Relaxed crystal structures

LiTbO2 (Pnma), relaxed in HSE06:
{"group": "Pnma", "cell": {"a": 11.222, "b": 3.393, "c": 5.274}, "sites": [["Li", "4c", 0.0655, 0.25, 0.0954], ["Tb", "4c", 0.3596, 0.25, 0.0436], ["O", "4c", 0.0275, 0.25, 0.7424], ["O", "4c", 0.2032, 0.25, 0.3014]]}

LiLu3O5 (Cmcm), relaxed in HSE06:
{"group": "Cmcm", "cell": {"a": 3.195, "b": 10.48, "c": 13.225}, "sites": [["Li", "4a", 0, 0, 0], ["Lu", "4c", 0, 0.4715, 0.25], ["Lu", "8f", 0, 0.2778, 0.6058], ["O", "4c", 0, 0.8274, 0.25], ["O", "8f", 0, 0.0791, 0.1477], ["O", "8f", 0, 0.348, 0.0535]]}

LiLu3O5 (P-3), relaxed in HSE06:
{"group": "P-3", "cell": {"a": 5.656, "c": 25.164}, "sites": [["Li", "6g", 0.3008, 0.9433, 0.4733], ["Lu", "2c", 0, 0, 0.0846], ["Lu", "2c", 0, 0, 0.2117], ["Lu", "2c", 0, 0, 0.387], ["Lu", "2d", "1/3", "2/3", 0.014], ["Lu", "2d", "1/3", "2/3", 0.1825], ["Lu", "2d", "1/3", "2/3", 0.31], ["Lu", "2d", "1/3", "2/3", 0.8873], ["Lu", "2d", "1/3", "2/3", 0.7204], ["Lu", "2d", "1/3", "2/3", 0.5976], ["O", "6g", 0.3723, 0.3337, 0.0493], ["O", "6g", 0.2943, 0.001, 0.1479], ["O", "6g", 0.0382, 0.6634, 0.2457], ["O", "6g", 0.9644, 0.3235, 0.3442], ["O", "6g", 0.7112, 0.0392, 0.449]]}

LiLu3O5 (P-1), relaxed in HSE06:
{"group": "P-1", "cell": {"a": 5.687, "b": 6.128, "c": 8.571, "alpha": 95.76, "beta": 69.67, "gamma": 62.18}, "sites": [["Li", "2i", 0.2517, 0.9503, 1.0108], ["Lu", "2i", 0.2234, 0.9485, 0.6055], ["Lu", "2i", 0.859, 0.5608, 0.7016], ["Lu", "2i", 0.3237, 0.4556, 0.8732], ["O", "2i", 0.1626, 0.2827, 0.0584], ["O", "2i", 0.6129, 0.2458, 0.2221], ["O", "2i", 0.9888, 0.2419, 0.4699], ["O", "2i", 0.3471, 0.2521, 0.6376], ["O", "2i", 0.7815, 0.2747, 0.8461]]}

LiLu3O5 (P-1), relaxed in r2SCAN:
{"group": "P-1", "cell": {"a": 9.803, "b": 6.082, "c": 14.751, "alpha": 80.45, "beta": 70.83, "gamma": 57.15}, "sites": [["Li", "2i", 0.9011, 0.0809, 0.4582], ["Li", "2i", 0.5901, 0.084, 0.4581], ["Li", "2i", 0.3373, 0.9573, 0.3493], ["Lu", "2i", 0.3464, 0.9463, 0.0013], ["Lu", "2i", 0.1301, 0.5847, -0.0001], ["Lu", "2i", 0.737, 0.9493, 0.2104], ["Lu", "2i", 0.0407, 0.0635, 0.2105], ["Lu", "2i", 0.5518, 0.567, 0.1867], ["Lu", "2i", 0.2575, 0.4394, 0.1873], ["Lu", "2i", 0.6348, 0.5107, 0.3923], ["Lu", "2i", 0.9547, 0.5405, 0.3958], ["Lu", "2i", 0.2988, 0.5, 0.3942], ["O", "2i", 0.0369, 0.2369, 0.7396], ["O", "2i", 0.7189, 0.2609, 0.7402], ["O", "2i", 0.4158, 0.225, 0.725], ["O", "2i", 0.797, 0.2405, 0.9201], ["O", "2i", 0.1387, 0.2534, 0.9344], ["O", "2i", 0.4236, 0.2544, 0.9501], ["O", "2i", 0.1786, 0.2552, 0.1197], ["O", "2i", 0.533, 0.2513, 0.1387], ["O", "2i", 0.8283, 0.2468, 0.1417], ["O", "2i", 0.5787, 0.2768, 0.3271], ["O", "2i", 0.9057, 0.2809, 0.3416], ["O", "2i", 0.2252, 0.3034, 0.3301], ["O", "2i", 0.6481, 0.2652, 0.5299], ["O", "2i", 0.9686, 0.279, 0.5254], ["O", "2i", 0.3276, 0.265, 0.5263]]}

Li3Lu5O9 (Pc), relaxed in HSE06:
{"group": "Pc", "cell": {"a": 9.872, "b": 16.66, "c": 6.158, "beta": 122.74}, "sites": [["Li", "2a", 0.852, 0.2065, 0.064], ["Li", "2a", 0.1998, 0.2107, 0.0672], ["Li", "2a", 0.4752, 0.2852, 0.9561], ["Li", "2a", 0.9648, 0.1211, 0.8803], ["Li", "2a", 0.6165, 0.1232, 0.8954], ["Li", "2a", 0.3183, 0.1279, 0.8888], ["Lu", "2a", 0.1583, 0.4101, 0.9367], ["Lu", "2a", 0.8637, 0.4099, 0.058], ["Lu", "2a", 0.3548, 0.422, 0.5544], ["Lu", "2a", 0.6538, 0.425, 0.4367], ["Lu", "2a", 0.1679, 0.2518, 0.4927], ["Lu", "2a", 0.8458, 0.2532, 0.5145], ["Lu", "2a", 0.5124, 0.2509, 0.5038], ["Lu", "2a", 0.9861, 0.0707, 0.4387], ["Lu", "2a", 0.6506, 0.0731, 0.4327], ["Lu", "2a", 0.3167, 0.0695, 0.4304], ["O", "2a", 0.7603, 0.4824, 0.2443], ["O", "2a", 0.4028, 0.4643, 0.2469], ["O", "2a", 0.1091, 0.4676, 0.244], ["O", "2a", 0.9112, 0.3649, 0.7558], ["O", "2a", 0.5953, 0.3669, 0.727], ["O", "2a", 0.2755, 0.3509, 0.7628], ["O", "2a", 0.2653, 0.3095, 0.2758], ["O", "2a", 0.9255, 0.3, 0.2692], ["O", "2a", 0.6091, 0.3049, 0.2956], ["O", "2a", 0.0846, 0.1449, 0.2322], ["O", "2a", 0.7638, 0.1435, 0.2486], ["O", "2a", 0.4114, 0.1451, 0.2435], ["O", "2a", 0.7448, 0.1825, 0.7106], ["O", "2a", 0.4114, 0.1893, 0.7137], ["O", "2a", 0.0809, 0.1853, 0.715], ["O", "2a", 0.899, 0.0292, 0.676], ["O", "2a", 0.5644, 0.0296, 0.6764], ["O", "2a", 0.237, 0.0326, 0.6828]]}

Li2Hf4O9 (C2/m), relaxed in HSE06:
{"group": "C2/m", "cell": {"a": 12.284, "b": 3.322, "c": 8.061, "beta": 103.58}, "sites": [["Hf", "4i", 0.1269, 0.5, 0.4825], ["Hf", "4i", 0.1652, 0.5, 0.1087], ["Li", "4i", 0.4651, 0.5, 0.1991], ["O", "4i", 0.1271, 0, 0.2744], ["O", "4i", 0.3256, 0.5, 0.0396], ["O", "4i", 0.2905, 0.5, 0.3892], ["O", "4i", 0.4656, 0, 0.3428], ["O", "2b", 0, 0.5, 0]]}

Li2Lu4O7 (C2/c), relaxed in r2SCAN:
{"group": "C2/c", "cell": {"a": 11.134, "b": 5.674, "c": 13.865, "beta": 131.37}, "sites": [["Li", "8f", 0.9666, 0.2874, -0.0009], ["Lu", "8f", 0.1503, 0.0022, 0.2619], ["Lu", "8f", 0.1989, 0.5098, 0.4183], ["O", "4e", 0, 0.7133, 0.25], ["O", "8f", 0.1653, 0.3447, 0.0468], ["O", "8f", 0.2136, 0.8302, 0.1656], ["O", "8f", 0.083, 0.8308, 0.8935]]}

LiLu3O5 (C2), relaxed in HSE06:
{"group": "C2", "cell": {"a": 10.911, "b": 5.682, "c": 16.01, "beta": 108.58}, "sites": [["Li", "4c", 0.0985, 0.265, 0.3258], ["Li", "4c", 0.1566, 0.7362, 0.324], ["Lu", "4c", 0.8537, 0.0101, 0.49], ["Lu", "4c", 0.8887, 0.5169, 0.384], ["Lu", "4c", 0.3611, 0.4957, 0.2688], ["Lu", "4c", 0.4012, 0.9961, 0.1728], ["Lu", "4c", 0.095, 0.0041, 0.1257], ["Lu", "4c", 0.1568, 0.5018, 0.0346], ["O", "2b", 0, 0.719, 0.5], ["O", "4c", 0.2546, 0.8384, 0.4396], ["O", "4c", 0.9902, 0.1734, 0.4], ["O", "4c", 0.2681, 0.3486, 0.36], ["O", "4c", 0.9849, 0.6684, 0.2966], ["O", "4c", 0.2609, 0.8418, 0.2486], ["O", "4c", 0.9986, 0.1618, 0.2109], ["O", "4c", 0.2502, 0.2938, 0.1504], ["O", "4c", 0.0041, 0.653, 0.0907], ["O", "4c", 0.2462, 0.8536, 0.0583], ["O", "2a", 0, 0.206, 0]]}
